Relaxed structures from a DFT study of interstitial N at the coincidence interface of NiAl(110) with O-terminated α-quartz SiO2(0001)

They can include metastable forms and reference structures, such as a clean host or a free molecule. Learned potentials proposed many of the starting structures, and made any amorphous part.

A slab (Al92Ni92O96Si40, net moment 1.9 μB), relaxed in r2SCAN with the first 54 atoms held:
320
Lattice="8.5906 0 0 0 20.2483 0 0 0 36.5" pbc="T T F"
Si 1.721 12.199 15.049
O 2.204 10.683 15.067
Si 1.805 7.101 15.336
Si 5.924 9.851 15.316
Si 1.688 17.089 15.341
Si 6.051 14.707 15.378
Si 6.151 19.43 15.353
Si 1.35 2.234 15.541
Si 5.831 4.633 15.468
O 5.475 0.411 16.125
O 1.165 8.38 16.137
O 6.087 8.532 16.229
O 5.422 11.062 16.289
O 6.557 13.489 16.318
O 2.344 15.921 16.283
O 1.01 3.581 16.354
O 2.326 6.003 16.386
O 5.229 15.69 16.383
O 0.728 17.831 16.438
O 6.41 18.176 16.367
O 6.87 3.853 16.504
Al 2.36 9.73 16.47
O 1.416 0.973 16.603
O 4.889 5.296 16.65
O 1.46 12.817 16.575
Al 8.49 4.444 17.481
Al 3.287 5 17.531
Al 5.874 12.322 17.498
Al 5.809 16.915 17.548
Al 3.006 16.685 17.829
Al 0.069 16.781 17.811
Al 0.117 0.612 17.944
Al 2.833 0.674 17.907
Al 5.644 0.659 17.853
Al 0.334 8.46 17.875
Al 0.188 12.48 17.932
Al 2.891 12.56 17.924
Ni 1.487 14.754 17.912
Al 5.774 8.43 17.958
Ni 4.417 14.513 18.017
Ni 7.367 14.653 18.017
Al 5.869 4.613 18.116
Ni 4.17 10.477 18.078
Ni 1.561 18.764 18.133
Ni 7.201 18.951 18.122
Ni 7.101 2.482 18.219
Ni 1.925 3.15 18.195
Ni 1.363 6.28 18.234
Ni 4.206 18.799 18.171
Ni 4.3 2.659 18.31
Ni 7.466 6.517 18.319
Ni 7.521 10.481 18.267
Ni 2.962 8.428 18.371
Ni 1.549 10.507 18.466
O 3.621 18.618 6.504
O 4.514 12.818 6.594
O 8.095 16.003 6.605
O 0.29 10.149 6.721
O 0.013 0.392 6.844
O 4.612 2.854 6.845
O 8.558 5.291 6.85
O 4.347 7.271 6.869
O 5.251 11.877 7.678
O 0.923 4.362 7.766
O 5.012 16.922 7.789
O 0.913 19.723 7.82
O 5.272 1.83 7.907
O 0.965 9.304 7.918
Si 7.527 16.323 8.049
Si 3.85 18.121 8.017
O 5.216 6.631 8.068
Si 4.05 12.87 8.143
Si 8.335 10.337 8.232
O 6.292 17.474 8.167
Si 8.288 0.369 8.429
Si 4.066 2.82 8.366
Si 8.297 5.2 8.441
Si 3.97 7.628 8.402
O 2.629 12.287 8.579
O 6.916 9.771 8.678
O 6.962 14.954 8.742
O 2.58 17.402 8.699
O 2.62 2.28 8.757
O 7.057 4.422 9.072
O 2.668 7.041 9.105
O 4.365 9.041 9.066
O 0.115 11.643 9.106
O 4.423 14.1 9.107
O 8.553 17.045 9.088
O 4.404 19.227 9.071
O 7.014 19.921 9.055
O 0.128 1.601 9.386
O 4.447 3.98 9.425
O 0.092 6.423 9.422
Si 5.734 9.574 9.749
Si 1.529 12.128 9.747
Si 5.807 14.618 9.795
Si 1.382 17.335 9.763
Si 5.695 19.639 9.929
Si 1.565 2.074 9.953
Si 5.846 4.386 10.13
Si 1.427 6.998 10.13
O 5.403 10.953 10.512
O 1.348 13.518 10.525
O 1.287 18.725 10.611
O 5.353 0.792 10.682
O 1.101 8.477 10.689
O 5.471 15.914 10.69
O 1.328 3.46 10.763
O 5.669 5.838 10.815
O 6.234 8.461 10.813
O 2.007 10.986 10.79
O 6.306 13.433 10.78
O 1.711 16.15 10.816
O 2.147 0.958 10.962
O 6.002 18.516 11.057
O 6.157 3.275 11.268
O 1.823 5.999 11.356
Si 1.655 9.666 11.636
Si 5.829 12.111 11.555
Si 1.589 14.736 11.552
Si 6.063 7.13 11.69
Si 5.789 17.075 11.746
Si 1.777 19.814 11.689
Si 5.725 1.824 11.849
Si 1.515 4.524 11.954
O 3.014 9.156 12.33
O 2.978 14.538 12.372
O 7.461 6.893 12.469
O 7.064 11.632 12.461
O 4.53 12.422 12.475
O 0.285 14.745 12.535
O 3.07 19.316 12.512
O 7.151 16.767 12.577
O 4.381 2.007 12.742
O 0.517 10.004 12.728
O 4.488 17.107 12.729
O 0.581 20.118 12.729
O 6.928 1.28 12.768
O 0.124 4.592 12.814
O 4.872 7.339 12.763
O 2.749 4.114 12.927
Si 3.886 13.626 13.338
Si 3.948 8.472 13.431
Si 8.174 15.881 13.443
Si 8.121 11.024 13.493
Si 3.876 18.369 13.532
Si 8.121 0.661 13.641
Si 8.047 5.869 13.561
Si 3.682 3.058 13.72
O 0.822 16.733 14.042
O 4.851 9.607 14.132
O 5.102 14.36 14.113
O 5.176 19.108 14.118
O 0.358 12.251 14.181
O 0.229 1.9 14.436
O 0.664 6.548 14.374
O 4.874 3.826 14.5
O 2.901 13.115 14.499
O 6.825 5.527 14.576
O 3.068 7.731 14.569
O 7.354 10.218 14.66
O 7.588 19.859 14.744
O 2.796 2.309 14.839
O 7.402 15.331 14.755
O 2.925 17.974 14.786
Ni 7.176 16.691 19.718
Ni 4.482 12.613 19.767
Ni 7.213 12.614 19.829
Ni 1.525 16.649 19.845
Ni 4.454 16.679 19.775
Ni 7.222 0.535 19.925
Al 0.119 14.62 19.904
Al 2.968 14.635 19.877
Al 5.849 14.644 19.904
Ni 1.517 0.438 19.988
Ni 4.359 0.495 19.992
Al 0.159 2.541 19.962
Ni 7.339 4.529 20.028
Ni 4.3 4.556 20.018
Al 5.812 6.529 20.04
Al 2.99 6.613 20.007
Ni 7.273 8.547 19.994
Al 5.837 10.589 19.983
Ni 1.552 12.594 20.022
Al 0.062 18.7 19.981
Al 5.801 18.744 19.986
Al 5.796 2.548 20.131
Ni 1.558 4.578 20.14
Ni 4.518 8.582 20.127
Al 2.918 18.691 20.055
Al 2.913 2.482 20.178
Al 0.157 6.571 20.218
Ni 1.479 8.593 20.245
Al 0.077 10.596 20.239
Al 3.06 10.561 20.169
Ni 1.541 14.64 21.89
Ni 7.24 14.643 21.927
Ni 4.419 14.664 21.91
Al 0.061 16.656 21.892
Al 2.978 16.658 21.9
Al 5.836 16.675 21.905
Al 0.081 0.478 22.004
Al 2.943 0.464 22.049
Al 5.827 0.48 22.017
Ni 7.287 2.502 22.031
Al 0.078 12.641 22.019
Al 3.018 12.638 21.998
Al 5.82 12.638 21.96
Ni 1.48 18.683 22.006
Ni 4.409 18.686 21.985
Ni 7.248 18.701 22
Ni 1.486 2.498 22.095
Ni 4.388 2.501 22.093
Al 0.106 4.531 22.117
Al 2.967 4.534 22.126
Al 5.829 4.524 22.072
Ni 4.409 6.544 22.054
Ni 7.232 6.527 22.096
Ni 1.59 6.56 22.138
Al 2.998 8.573 22.131
Al 5.865 8.565 22.103
Ni 1.571 10.612 22.137
Ni 4.456 10.601 22.11
Ni 7.203 10.623 22.112
Al 0.077 8.575 22.155
Ni 1.52 16.672 23.89
Ni 4.409 0.479 24.041
Ni 7.255 0.483 24.046
Ni 1.559 12.619 24.034
Al 0.103 14.647 23.956
Al 2.961 14.651 23.951
Al 5.822 14.658 23.972
Ni 4.412 16.683 23.965
Ni 7.231 16.673 23.997
Al 0.081 18.703 24.018
Al 2.952 18.7 23.976
Al 5.826 18.698 24.014
Ni 1.508 0.495 24.066
Al 0.087 2.516 24.108
Al 2.958 2.505 24.099
Al 5.843 2.495 24.093
Ni 4.421 4.506 24.139
Al 2.999 6.547 24.147
Al 5.821 6.544 24.14
Al 0.102 6.554 24.127
Ni 4.42 8.572 24.126
Ni 7.261 8.579 24.148
Al 0.095 10.606 24.099
Al 2.986 10.603 24.107
Al 5.835 10.612 24.128
Ni 4.415 12.627 24.096
Ni 7.219 12.639 24.058
Ni 1.53 4.546 24.153
Ni 7.253 4.54 24.156
Ni 1.539 8.582 24.161
Al 0.173 16.666 25.919
Al 2.905 16.67 25.927
Al 0.093 12.627 26.003
Ni 1.534 14.621 26.001
Ni 4.343 14.675 25.955
Ni 7.293 14.675 25.973
Ni 1.558 18.727 26.001
Ni 4.337 18.677 25.961
Ni 7.259 18.654 26.036
Al 5.836 0.407 26.097
Al 0.083 0.479 26.083
Al 2.987 0.484 26.056
Ni 1.534 2.497 26.107
Ni 4.418 2.488 26.112
Ni 7.251 2.493 26.111
Ni 1.566 6.559 26.125
Ni 7.248 6.554 26.133
Al 2.991 8.583 26.137
Al 5.819 8.581 26.14
Ni 1.526 10.595 26.105
Ni 4.407 10.608 26.091
Ni 7.263 10.61 26.107
Al 2.99 12.613 26.115
Al 5.775 16.665 26.097
Al 0.11 4.542 26.184
Al 2.975 4.513 26.152
Al 5.828 4.524 26.188
Ni 4.399 6.55 26.204
Al 0.103 8.549 26.183
Al 5.777 12.704 26.21
Ni 7.441 16.662 27.84
Ni 1.471 12.637 27.937
Ni 7.352 12.613 27.948
Ni 4.155 16.561 27.912
Ni 4.401 0.446 27.998
Ni 1.607 0.463 27.971
Ni 5.854 14.733 27.956
Ni 1.51 16.629 27.998
Ni 5.687 18.57 28.002
Al 0.19 18.744 27.992
Ni 7.242 0.401 28.075
Ni 1.567 4.454 28.072
Ni 0.121 6.457 28.104
Ni 1.573 8.626 28.088
Ni 7.24 8.645 28.09
Ni 4.387 8.655 28.073
Al 2.993 14.538 28.089
Al 0.058 14.607 28.133
Al 3.039 18.663 28.134
Al 0.109 2.43 28.204
Al 5.838 2.421 28.164
Al 2.994 2.469 28.227
Ni 7.269 4.457 28.156
Ni 4.368 4.561 28.17
Al 5.911 6.634 28.222
Al 0.113 10.648 28.221
Al 5.843 10.645 28.154
Al 2.954 10.672 28.165
Al 2.873 6.568 28.269
Al 5.805 16.634 29.525
Al 0.103 7.983 29.788
Al 0.016 16.914 29.921
Al 6.95 19.091 29.888
Al 5.838 4.52 29.99

A slab (Al92NNi92O96Si40, net moment 1.6 μB), relaxed in r2SCAN with the first 54 atoms held:
321
Lattice="8.5906 0 0 0 20.2483 0 0 0 36.5" pbc="T T F"
Si 1.721 12.199 15.049
O 2.204 10.683 15.067
Si 1.805 7.101 15.336
Si 5.924 9.851 15.316
Si 1.688 17.089 15.341
Si 6.051 14.707 15.378
Si 6.151 19.43 15.353
Si 1.35 2.234 15.541
Si 5.831 4.633 15.468
O 5.475 0.411 16.125
O 1.165 8.38 16.137
O 6.087 8.532 16.229
O 5.422 11.062 16.289
O 6.557 13.489 16.318
O 2.344 15.921 16.283
O 1.01 3.581 16.354
O 2.326 6.003 16.386
O 5.229 15.69 16.383
O 0.728 17.831 16.438
O 6.41 18.176 16.367
O 6.87 3.853 16.504
Al 2.36 9.73 16.47
O 1.416 0.973 16.603
O 4.889 5.296 16.65
O 1.46 12.817 16.575
Al 8.49 4.444 17.481
Al 3.287 5 17.531
Al 5.874 12.322 17.498
Al 5.809 16.915 17.548
Al 3.006 16.685 17.829
Al 0.069 16.781 17.811
Al 0.117 0.612 17.944
Al 2.833 0.674 17.907
Al 5.644 0.659 17.853
Al 0.334 8.46 17.875
Al 0.188 12.48 17.932
Al 2.891 12.56 17.924
Ni 1.487 14.754 17.912
Al 5.774 8.43 17.958
Ni 4.417 14.513 18.017
Ni 7.367 14.653 18.017
Al 5.869 4.613 18.116
Ni 4.17 10.477 18.078
Ni 1.561 18.764 18.133
Ni 7.201 18.951 18.122
Ni 7.101 2.482 18.219
Ni 1.925 3.15 18.195
Ni 1.363 6.28 18.234
Ni 4.206 18.799 18.171
Ni 4.3 2.659 18.31
Ni 7.466 6.517 18.319
Ni 7.521 10.481 18.267
Ni 2.962 8.428 18.371
Ni 1.549 10.507 18.466
O 3.619 18.617 6.502
O 4.513 12.819 6.593
O 8.094 16.004 6.605
O 0.291 10.148 6.721
O 0.009 0.393 6.843
O 4.614 2.854 6.846
O 8.558 5.291 6.851
O 4.348 7.27 6.87
O 5.25 11.876 7.676
O 0.923 4.362 7.767
O 5.015 16.925 7.785
O 0.912 19.725 7.816
O 5.273 1.83 7.907
O 0.965 9.303 7.919
Si 7.527 16.323 8.049
Si 3.85 18.122 8.015
O 5.218 6.63 8.069
Si 4.049 12.87 8.142
Si 8.335 10.337 8.232
O 6.293 17.476 8.171
Si 8.288 0.369 8.43
Si 4.067 2.82 8.366
Si 8.297 5.2 8.441
Si 3.971 7.627 8.402
O 2.628 12.287 8.579
O 6.916 9.771 8.677
O 6.962 14.954 8.743
O 2.582 17.401 8.699
O 2.621 2.279 8.757
O 7.056 4.423 9.072
O 2.669 7.04 9.106
O 4.365 9.04 9.066
O 0.115 11.643 9.105
O 4.423 14.099 9.107
O 8.554 17.044 9.089
O 4.404 19.228 9.069
O 7.016 19.919 9.059
O 0.129 1.6 9.385
O 4.447 3.98 9.424
O 0.093 6.423 9.422
Si 5.734 9.573 9.749
Si 1.529 12.128 9.747
Si 5.807 14.618 9.795
Si 1.383 17.335 9.763
Si 5.695 19.638 9.929
Si 1.565 2.074 9.953
Si 5.845 4.386 10.131
Si 1.427 6.998 10.131
O 5.404 10.953 10.513
O 1.347 13.518 10.524
O 1.288 18.725 10.61
O 5.352 0.792 10.682
O 1.102 8.476 10.689
O 5.47 15.914 10.69
O 1.328 3.461 10.762
O 5.668 5.838 10.816
O 6.234 8.461 10.814
O 2.007 10.986 10.79
O 6.307 13.433 10.78
O 1.712 16.149 10.815
O 2.147 0.959 10.963
O 5.999 18.515 11.058
O 6.156 3.275 11.268
O 1.823 5.999 11.357
Si 1.655 9.666 11.635
Si 5.829 12.111 11.556
Si 1.588 14.736 11.551
Si 6.063 7.13 11.69
Si 5.788 17.074 11.746
Si 1.777 19.813 11.689
Si 5.725 1.824 11.849
Si 1.516 4.523 11.953
O 3.014 9.156 12.33
O 2.977 14.537 12.371
O 7.461 6.892 12.469
O 7.064 11.632 12.46
O 4.531 12.422 12.476
O 0.285 14.746 12.535
O 3.07 19.315 12.512
O 7.151 16.767 12.576
O 4.381 2.006 12.743
O 0.518 10.004 12.728
O 4.488 17.105 12.73
O 0.58 20.116 12.73
O 6.929 1.28 12.767
O 0.125 4.592 12.815
O 4.873 7.339 12.763
O 2.749 4.112 12.926
Si 3.886 13.626 13.338
Si 3.948 8.472 13.431
Si 8.174 15.881 13.443
Si 8.122 11.024 13.493
Si 3.876 18.369 13.533
Si 8.121 0.66 13.641
Si 8.047 5.868 13.561
Si 3.683 3.058 13.72
O 0.822 16.733 14.042
O 4.851 9.607 14.132
O 5.101 14.361 14.114
O 5.176 19.108 14.118
O 0.358 12.251 14.181
O 0.23 1.899 14.435
O 0.664 6.548 14.374
O 4.874 3.826 14.499
O 2.901 13.115 14.499
O 6.825 5.526 14.576
O 3.068 7.731 14.57
O 7.354 10.218 14.66
O 7.587 19.859 14.744
O 2.797 2.309 14.841
O 7.402 15.331 14.755
O 2.925 17.975 14.787
Ni 7.176 16.694 19.725
Ni 4.483 12.619 19.762
Ni 7.213 12.616 19.828
Ni 4.452 16.678 19.78
Ni 7.221 0.532 19.93
Al 0.12 14.619 19.903
Al 2.963 14.634 19.871
Al 5.852 14.646 19.9
Ni 1.526 16.649 19.85
Ni 1.518 0.438 19.988
Ni 4.358 0.493 19.998
Al 0.158 2.537 19.965
Ni 7.344 4.527 20.015
Ni 4.3 4.553 20.008
Al 5.813 6.529 20.028
Al 2.991 6.612 20
Ni 7.274 8.549 19.996
Al 5.836 10.59 19.985
Ni 1.552 12.586 20.025
Al 0.065 18.699 19.985
Al 5.798 18.744 19.989
Al 5.795 2.542 20.13
Ni 1.557 4.578 20.133
Ni 4.519 8.581 20.128
Al 2.917 18.69 20.057
Al 2.913 2.478 20.181
Al 0.156 6.573 20.212
Ni 1.479 8.595 20.246
Al 0.074 10.596 20.241
Al 3.065 10.561 20.17
Ni 1.545 14.634 21.889
Ni 7.239 14.644 21.922
Ni 4.415 14.655 21.891
Al 0.067 16.653 21.899
Al 2.976 16.654 21.905
Al 5.832 16.67 21.911
Al 0.078 0.473 22.002
Al 5.819 0.471 22.027
Ni 7.278 2.49 22.034
Ni 4.423 6.534 22.026
Al 0.076 12.636 22.017
Al 3.021 12.632 21.996
Al 5.819 12.635 21.958
Ni 1.489 18.682 22.017
Ni 4.401 18.67 21.992
Ni 7.242 18.686 22.002
Al 2.948 0.462 22.057
Ni 1.484 2.507 22.102
Ni 4.395 2.496 22.098
Al 0.096 4.527 22.104
Al 2.971 4.527 22.112
Al 5.836 4.517 22.062
Ni 7.228 6.528 22.081
Ni 1.584 6.559 22.123
Al 3.012 8.571 22.127
Al 5.862 8.563 22.11
Ni 1.577 10.601 22.138
Ni 4.456 10.596 22.123
Ni 7.196 10.621 22.116
Al 0.072 8.575 22.157
Al 0.101 14.644 23.949
Al 2.969 14.649 23.946
Ni 1.536 16.667 23.907
Ni 1.499 0.491 24.046
Ni 7.247 0.466 24.045
Ni 1.562 12.619 24.02
Al 5.816 14.655 23.96
Ni 4.401 16.687 23.974
Ni 7.23 16.669 23.994
Al 0.09 18.695 24.02
Al 2.949 18.707 24.011
Al 5.815 18.696 24.027
Ni 4.411 0.493 24.077
Al 0.073 2.515 24.108
Al 2.957 2.503 24.1
Al 5.847 2.494 24.118
Ni 1.511 4.543 24.122
Ni 4.444 4.496 24.116
Al 3.051 6.541 24.07
Al 5.833 6.543 24.133
Al 0.079 6.556 24.115
Ni 1.556 8.579 24.141
Al 0.1 10.602 24.095
Al 2.984 10.601 24.116
Al 5.836 10.611 24.141
Ni 4.415 12.618 24.098
Ni 7.218 12.626 24.052
Ni 7.249 4.535 24.156
Ni 4.426 8.576 24.161
Ni 7.25 8.577 24.163
Ni 1.672 6.55 25.941
Ni 7.277 14.673 25.949
Al 0.171 16.662 25.925
Al 0.092 12.637 25.996
Ni 1.545 14.625 25.973
Ni 4.351 14.686 25.953
Al 2.911 16.68 25.963
Ni 4.336 18.705 26.016
Ni 7.284 18.664 26.017
Al 5.84 0.424 26.11
Al 0.089 0.484 26.057
Al 2.939 0.483 26.051
Ni 1.508 2.502 26.092
Al 2.96 4.504 26.082
Ni 1.514 10.609 26.11
Ni 4.396 10.611 26.108
Ni 7.286 10.604 26.11
Al 2.993 12.624 26.116
Al 5.78 16.668 26.087
Ni 1.525 18.718 26.057
Ni 4.407 2.495 26.158
Ni 7.261 2.534 26.164
Al 5.834 4.541 26.207
Al 0.099 4.584 26.188
Ni 4.404 6.562 26.184
Ni 7.2 6.577 26.178
Al 0.136 8.534 26.163
Al 2.956 8.6 26.171
Al 5.827 8.598 26.18
Al 5.775 12.702 26.21
Ni 7.449 16.656 27.85
Ni 0.376 6.534 27.882
Ni 1.478 12.649 27.93
Ni 7.342 12.62 27.945
Ni 4.186 16.596 27.947
Ni 1.532 0.44 27.983
Ni 4.356 0.458 28.015
Ni 7.287 0.512 28.038
Ni 1.581 4.452 28.049
Ni 5.863 14.755 27.958
Ni 1.483 16.684 28.03
Ni 5.793 18.539 27.972
Ni 4.245 4.472 28.069
Ni 7.315 8.637 28.079
Ni 4.349 8.689 28.08
Al 0.07 14.598 28.06
Al 2.983 14.582 28.079
Al 0.043 18.763 28.099
Al 2.925 2.422 28.213
Al 0.118 2.484 28.221
Al 5.833 2.482 28.217
Ni 7.323 4.576 28.209
Al 2.883 6.579 28.212
Ni 1.5 8.653 28.152
Al 5.862 10.625 28.158
Al 0.103 10.668 28.234
Al 2.934 10.683 28.175
Al 3.013 18.681 28.164
Al 5.756 6.661 28.299
Al 5.864 16.725 29.577
Al 5.838 19.993 29.709
Al 7.953 7.104 29.772
N 6.637 5.854 29.858
Al 5.476 4.501 30.015
Al 8.58 16.676 29.954

A slab (Al92Ni92O96Si40, net moment 1.6 μB), relaxed in r2SCAN with the first 54 atoms held:
320
Lattice="8.5906 0 0 0 20.2483 0 0 0 36.5" pbc="T T F"
Si 1.721 12.199 15.049
O 2.204 10.683 15.067
Si 1.805 7.101 15.336
Si 5.924 9.851 15.316
Si 1.688 17.089 15.341
Si 6.051 14.707 15.378
Si 6.151 19.43 15.353
Si 1.35 2.234 15.541
Si 5.831 4.633 15.468
O 5.475 0.411 16.125
O 1.165 8.38 16.137
O 6.087 8.532 16.229
O 5.422 11.062 16.289
O 6.557 13.489 16.318
O 2.344 15.921 16.283
O 1.01 3.581 16.354
O 2.326 6.003 16.386
O 5.229 15.69 16.383
O 0.728 17.831 16.438
O 6.41 18.176 16.367
O 6.87 3.853 16.504
Al 2.36 9.73 16.47
O 1.416 0.973 16.603
O 4.889 5.296 16.65
O 1.46 12.817 16.575
Al 8.49 4.444 17.481
Al 3.287 5 17.531
Al 5.874 12.322 17.498
Al 5.809 16.915 17.548
Al 3.006 16.685 17.829
Al 0.069 16.781 17.811
Al 0.117 0.612 17.944
Al 2.833 0.674 17.907
Al 5.644 0.659 17.853
Al 0.334 8.46 17.875
Al 0.188 12.48 17.932
Al 2.891 12.56 17.924
Ni 1.487 14.754 17.912
Al 5.774 8.43 17.958
Ni 4.417 14.513 18.017
Ni 7.367 14.653 18.017
Al 5.869 4.613 18.116
Ni 4.17 10.477 18.078
Ni 1.561 18.764 18.133
Ni 7.201 18.951 18.122
Ni 7.101 2.482 18.219
Ni 1.925 3.15 18.195
Ni 1.363 6.28 18.234
Ni 4.206 18.799 18.171
Ni 4.3 2.659 18.31
Ni 7.466 6.517 18.319
Ni 7.521 10.481 18.267
Ni 2.962 8.428 18.371
Ni 1.549 10.507 18.466
O 3.613 18.62 6.504
O 4.514 12.816 6.594
O 8.095 16.004 6.606
O 0.29 10.149 6.721
O 0.004 0.397 6.842
O 4.612 2.853 6.845
O 8.557 5.29 6.85
O 4.349 7.267 6.871
O 5.252 11.875 7.677
O 0.923 4.36 7.766
O 5.014 16.925 7.784
O 0.907 19.725 7.813
O 5.273 1.829 7.907
O 0.966 9.304 7.918
Si 3.849 18.121 8.016
O 5.219 6.63 8.07
Si 4.05 12.868 8.143
Si 7.527 16.323 8.05
Si 8.335 10.337 8.233
O 6.293 17.476 8.17
Si 8.286 0.371 8.429
Si 4.067 2.819 8.366
Si 8.297 5.199 8.441
Si 3.972 7.627 8.402
O 2.629 12.285 8.579
O 6.917 9.77 8.678
O 6.961 14.954 8.742
O 2.58 17.402 8.698
O 2.622 2.278 8.758
O 7.057 4.423 9.073
O 2.67 7.04 9.107
O 4.365 9.042 9.064
O 0.115 11.643 9.106
O 4.423 14.098 9.107
O 8.554 17.043 9.09
O 4.404 19.227 9.07
O 7.015 19.922 9.059
O 0.129 1.601 9.385
O 4.448 3.979 9.424
O 0.094 6.422 9.422
Si 5.734 9.573 9.749
Si 1.528 12.128 9.748
Si 5.806 14.617 9.795
Si 1.383 17.335 9.764
Si 5.694 19.638 9.93
Si 1.565 2.075 9.954
Si 5.846 4.386 10.131
Si 1.428 6.998 10.131
O 5.403 10.953 10.512
O 1.347 13.519 10.523
O 1.288 18.726 10.61
O 5.35 0.791 10.684
O 1.102 8.477 10.688
O 5.469 15.913 10.69
O 1.328 3.462 10.762
O 5.669 5.837 10.817
O 6.232 8.46 10.813
O 2.005 10.988 10.792
O 6.306 13.432 10.78
O 1.714 16.15 10.817
O 2.146 0.96 10.965
O 6 18.514 11.058
O 6.156 3.273 11.268
O 1.823 6 11.358
Si 1.655 9.666 11.636
Si 5.83 12.111 11.555
Si 1.59 14.736 11.551
Si 6.062 7.129 11.69
Si 5.788 17.073 11.746
Si 1.778 19.813 11.689
Si 5.725 1.823 11.85
Si 1.515 4.524 11.954
O 3.015 9.156 12.329
O 2.979 14.536 12.37
O 7.461 6.894 12.469
O 7.066 11.63 12.459
O 4.532 12.421 12.477
O 0.287 14.745 12.535
O 3.071 19.315 12.512
O 7.151 16.765 12.576
O 4.382 2.006 12.744
O 0.518 10.002 12.729
O 4.488 17.105 12.731
O 0.581 20.114 12.731
O 6.929 1.279 12.766
O 0.124 4.593 12.814
O 4.872 7.338 12.764
O 2.748 4.112 12.926
Si 3.886 13.625 13.338
Si 3.948 8.472 13.431
Si 8.174 15.88 13.443
Si 8.122 11.023 13.493
Si 3.877 18.368 13.533
Si 8.122 0.66 13.641
Si 8.047 5.869 13.562
Si 3.683 3.058 13.72
O 0.822 16.733 14.042
O 4.851 9.607 14.132
O 5.102 14.36 14.114
O 5.176 19.107 14.118
O 0.359 12.251 14.18
O 0.231 1.899 14.434
O 0.664 6.548 14.374
O 4.874 3.827 14.499
O 2.901 13.115 14.499
O 6.825 5.527 14.576
O 3.068 7.731 14.569
O 7.354 10.219 14.66
O 7.588 19.859 14.745
O 2.797 2.309 14.841
O 7.402 15.331 14.755
O 2.925 17.974 14.787
Ni 7.177 16.689 19.72
Ni 4.482 12.618 19.764
Ni 7.213 12.615 19.83
Ni 1.524 16.652 19.849
Ni 4.453 16.68 19.78
Ni 7.221 0.53 19.927
Al 0.12 14.621 19.904
Al 2.965 14.636 19.872
Al 5.85 14.646 19.901
Ni 1.516 0.437 19.99
Ni 4.36 0.493 19.998
Al 0.158 2.538 19.966
Ni 7.341 4.527 20.019
Ni 4.301 4.554 20.01
Al 5.814 6.53 20.03
Al 2.991 6.613 19.997
Ni 7.274 8.55 19.994
Al 5.834 10.59 19.983
Ni 1.554 12.592 20.022
Al 0.062 18.7 19.988
Al 5.801 18.744 19.993
Al 5.796 2.542 20.132
Ni 1.557 4.579 20.133
Ni 4.518 8.581 20.126
Al 2.919 18.691 20.058
Al 2.912 2.478 20.179
Al 0.155 6.573 20.211
Ni 1.48 8.598 20.246
Al 0.077 10.598 20.24
Al 3.064 10.562 20.171
Ni 1.547 14.637 21.888
Ni 7.238 14.642 21.923
Ni 4.415 14.658 21.895
Al 0.065 16.655 21.9
Al 2.977 16.656 21.905
Al 5.835 16.674 21.912
Al 0.078 0.477 22.009
Al 5.824 0.476 22.028
Ni 7.282 2.501 22.036
Ni 4.415 6.539 22.026
Al 0.081 12.639 22.016
Al 3.018 12.633 22
Al 5.814 12.636 21.956
Ni 1.488 18.681 22.017
Ni 4.404 18.677 21.997
Ni 7.245 18.696 22.014
Al 2.947 0.462 22.057
Ni 1.487 2.505 22.1
Ni 4.39 2.5 22.096
Al 0.102 4.529 22.108
Al 2.966 4.53 22.11
Al 5.834 4.521 22.066
Ni 7.231 6.528 22.083
Ni 1.584 6.562 22.118
Al 3.005 8.573 22.129
Al 5.864 8.565 22.106
Ni 1.576 10.606 22.139
Ni 4.454 10.592 22.127
Ni 7.196 10.627 22.109
Al 0.07 8.577 22.152
Al 0.103 14.644 23.948
Al 2.969 14.646 23.95
Ni 1.536 16.666 23.905
Ni 1.56 12.61 24.033
Ni 7.215 12.637 24.037
Al 5.814 14.659 23.963
Ni 4.402 16.687 23.976
Ni 7.232 16.673 23.998
Al 0.093 18.7 24.025
Al 2.948 18.704 24.012
Al 5.82 18.698 24.032
Ni 1.511 0.494 24.059
Ni 4.407 0.485 24.07
Ni 7.249 0.482 24.063
Al 0.087 2.515 24.107
Al 2.96 2.504 24.108
Al 5.839 2.497 24.102
Ni 1.531 4.537 24.134
Ni 4.42 4.505 24.112
Al 3.013 6.547 24.077
Al 5.831 6.545 24.123
Al 0.091 6.551 24.109
Ni 4.428 8.577 24.144
Al 0.092 10.606 24.09
Al 2.986 10.6 24.118
Al 5.838 10.609 24.137
Ni 4.419 12.621 24.102
Ni 7.255 4.536 24.162
Ni 1.53 8.582 24.151
Ni 7.26 8.579 24.161
Ni 7.279 14.672 25.945
Al 0.175 16.66 25.927
Ni 1.621 6.549 26.001
Al 0.084 12.632 25.995
Ni 1.541 14.618 25.975
Ni 4.35 14.678 25.962
Al 2.911 16.674 25.963
Ni 4.333 18.696 26.011
Ni 7.293 18.663 26.028
Al 5.834 0.415 26.112
Al 0.1 0.482 26.066
Al 2.954 0.484 26.066
Ni 1.525 2.503 26.114
Ni 4.419 2.487 26.148
Ni 7.255 2.502 26.118
Al 2.98 4.506 26.139
Ni 7.242 6.535 26.145
Ni 4.362 6.561 26.108
Al 2.961 8.599 26.139
Ni 1.5 10.604 26.1
Ni 4.418 10.604 26.11
Ni 7.275 10.602 26.103
Al 2.993 12.615 26.121
Al 5.782 16.664 26.092
Ni 1.532 18.718 26.064
Al 5.818 4.527 26.174
Al 0.123 4.564 26.184
Al 0.102 8.528 26.202
Al 5.843 8.578 26.177
Al 5.78 12.699 26.22
Ni 1.465 12.626 27.933
Ni 4.182 16.584 27.949
Ni 7.456 16.662 27.854
Ni 1.55 0.46 27.994
Ni 4.373 0.476 28.038
Ni 7.281 0.513 28.035
Ni 0.319 6.536 28.007
Ni 7.354 12.579 27.952
Ni 5.875 14.754 27.958
Ni 1.487 16.681 28.03
Ni 5.786 18.536 27.964
Ni 1.576 4.46 28.073
Al 5.686 6.649 28.114
Ni 1.548 8.636 28.084
Ni 4.328 8.688 28.067
Al 0.057 14.586 28.061
Al 2.968 14.573 28.08
Al 0.058 18.773 28.106
Al 0.106 2.489 28.213
Al 2.963 2.465 28.236
Al 5.844 2.5 28.219
Ni 4.363 4.52 28.155
Ni 7.285 4.576 28.152
Al 2.872 6.57 28.228
Ni 7.299 8.491 28.182
Al 0.097 10.601 28.236
Al 5.888 10.571 28.16
Al 2.933 10.679 28.161
Al 3.026 18.685 28.165
Al 5.863 16.73 29.574
Al 5.861 19.966 29.716
Al 7.668 6.585 29.866
Al 5.796 4.713 30.027
Al 8.585 16.677 29.951
